Relaxed structures: TiW5Al2

In TiW5Al2, a fraction x of the Al atoms was replaced by Cu. Every composition used one cell of 16 atoms with 4 of these sites, and the atoms and the lattice relaxed.

TiW5Al2 (P-4m2), relaxed in HSE12s:
{"group": "P-4m2", "cell": {"a": 4.992, "c": 4.901}, "sites": [["Al", "2g", 0, 0.5, 0.7577], ["Ti", "1a", 0, 0, 0], ["W", "1d", 0, 0, 0.5], ["W", "4k", 0.2495, 0.5, 0.2549]]}

Ti2W10Al3Cu (Fmm2), relaxed in r2SCAN:
{"group": "Fmm2", "cell": {"a": 9.977, "b": 9.987, "c": 9.816}, "sites": [["Al", "4a", 0, 0, 0.8722], ["Al", "8b", 0.25, 0.25, 0.1275], ["Cu", "4a", 0, 0, 0.3731], ["Ti", "8d", 0.2471, 0, 0.2503], ["W", "8c", 0, 0.1254, 0.6201], ["W", "8c", 0, 0.1254, 0.1242], ["W", "8d", 0.2494, 0, 0.5011], ["W", "16e", 0.125, 0.2486, 0.3771]]}

Ti2W10Al3Cu (Fmm2), relaxed in PBEsol:
{"group": "Fmm2", "cell": {"a": 9.934, "b": 9.945, "c": 9.77}, "sites": [["Al", "4a", 0, 0, 0.8722], ["Al", "8b", 0.25, 0.25, 0.1275], ["Cu", "4a", 0, 0, 0.3732], ["Ti", "8d", 0.2469, 0, 0.2502], ["W", "8c", 0, 0.1252, 0.1246], ["W", "8c", 0, 0.1253, 0.6201], ["W", "8d", 0.2491, 0, 0.5009], ["W", "16e", 0.1249, 0.2483, 0.377]]}

Ti2W10Al3Cu (Fmm2), relaxed in HSE06:
{"group": "Fmm2", "cell": {"a": 9.961, "b": 9.977, "c": 9.795}, "sites": [["Al", "4a", 0, 0, 0.8714], ["Al", "8b", 0.25, 0.25, 0.1281], ["Cu", "4a", 0, 0, 0.3731], ["Ti", "8d", 0.2473, 0, 0.2502], ["W", "8c", 0, 0.1257, 0.6197], ["W", "8c", 0, 0.1258, 0.1235], ["W", "8d", 0.25, 0, 0.0015], ["W", "16e", 0.1252, 0.2488, 0.3774]]}

TiW5AlCu (Pmm2), relaxed in r2SCAN:
{"group": "Pmm2", "cell": {"a": 4.97, "b": 4.976, "c": 4.895}, "sites": [["Al", "1c", 0.5, 0, 0.7549], ["Cu", "1b", 0, 0.5, 0.2461], ["Ti", "1a", 0, 0, 0.0012], ["W", "1a", 0, 0, 0.503], ["W", "2f", 0.2519, 0.5, 0.7433], ["W", "2h", 0.5, 0.2493, 0.2541]]}

TiW5AlCu (Pmm2), relaxed in PBEsol:
{"group": "Pmm2", "cell": {"a": 4.949, "b": 4.955, "c": 4.872}, "sites": [["Al", "1c", 0.5, 0, 0.7549], ["Cu", "1b", 0, 0.5, 0.2463], ["Ti", "1a", 0, 0, 0.0007], ["W", "1a", 0, 0, 0.5026], ["W", "2f", 0.2516, 0.5, 0.7439], ["W", "2h", 0.5, 0.2493, 0.2539]]}

TiW5AlCu (Pmm2), relaxed in HSE06:
{"group": "Pmm2", "cell": {"a": 4.966, "b": 4.972, "c": 4.886}, "sites": [["Al", "1c", 0.5, 0, 0.756], ["Cu", "1b", 0, 0.5, 0.2458], ["Ti", "1a", 0, 0, 0.0009], ["W", "1a", 0, 0, 0.504], ["W", "2f", 0.2531, 0.5, 0.742], ["W", "2h", 0.5, 0.2491, 0.2547]]}

TiW5AlCu (Pmm2), relaxed in HSE12s:
{"group": "Pmm2", "cell": {"a": 4.96, "b": 4.965, "c": 4.884}, "sites": [["Al", "1c", 0.5, 0, 0.7561], ["Cu", "1b", 0, 0.5, 0.2453], ["Ti", "1a", 0, 0, 0.0013], ["W", "1a", 0, 0, 0.5045], ["W", "2f", 0.2533, 0.5, 0.7415], ["W", "2h", 0.5, 0.249, 0.2548]]}

Ti2W10AlCu3 (Fmm2), relaxed in PBEsol:
{"group": "Fmm2", "cell": {"a": 9.857, "b": 9.88, "c": 9.725}, "sites": [["Al", "4a", 0, 0, 0.3716], ["Cu", "4a", 0, 0, 0.8716], ["Cu", "8b", 0.25, 0.25, 0.1279], ["Ti", "8d", 0.2484, 0, 0.7497], ["W", "8c", 0, 0.1244, 0.6229], ["W", "8c", 0, 0.1244, 0.1209], ["W", "8d", 0.2496, 0, 0.9999], ["W", "16e", 0.1244, 0.2488, 0.8785]]}

Ti2W10AlCu3 (Fmm2), relaxed in HSE06:
{"group": "Fmm2", "cell": {"a": 9.889, "b": 9.917, "c": 9.774}, "sites": [["Al", "4a", 0, 0, 0.3705], ["Cu", "4a", 0, 0, 0.8705], ["Cu", "8b", 0.25, 0.25, 0.1286], ["Ti", "8d", 0.2493, 0, 0.2496], ["W", "8c", 0, 0.1239, 0.1213], ["W", "8c", 0, 0.124, 0.6205], ["W", "8d", 0.2492, 0, 0.4996], ["W", "16e", 0.1239, 0.2491, 0.8799]]}

TiW5Cu2 (P-4m2), relaxed in r2SCAN:
{"group": "P-4m2", "cell": {"a": 4.933, "c": 4.886}, "sites": [["Cu", "2g", 0, 0.5, 0.7586], ["Ti", "1a", 0, 0, 0], ["W", "1d", 0, 0, 0.5], ["W", "4k", 0.2492, 0.5, 0.2587]]}

TiW5Cu2 (P-4m2), relaxed in PBEsol:
{"group": "P-4m2", "cell": {"a": 4.914, "c": 4.854}, "sites": [["Cu", "2g", 0, 0.5, 0.7581], ["Ti", "1a", 0, 0, 0], ["W", "1d", 0, 0, 0.5], ["W", "4k", 0.2494, 0.5, 0.2581]]}

TiW5Cu2 (P-4m2), relaxed in HSE06:
{"group": "P-4m2", "cell": {"a": 4.928, "c": 4.904}, "sites": [["Cu", "2g", 0, 0.5, 0.763], ["Ti", "1a", 0, 0, 0], ["W", "1d", 0, 0, 0.5], ["W", "4k", 0.2485, 0.5, 0.2631]]}

TiW5Cu2 (P-4m2), relaxed in HSE12s:
{"group": "P-4m2", "cell": {"a": 4.923, "c": 4.901}, "sites": [["Cu", "2g", 0, 0.5, 0.7629], ["Ti", "1a", 0, 0, 0], ["W", "1d", 0, 0, 0.5], ["W", "4k", 0.2486, 0.5, 0.2635]]}
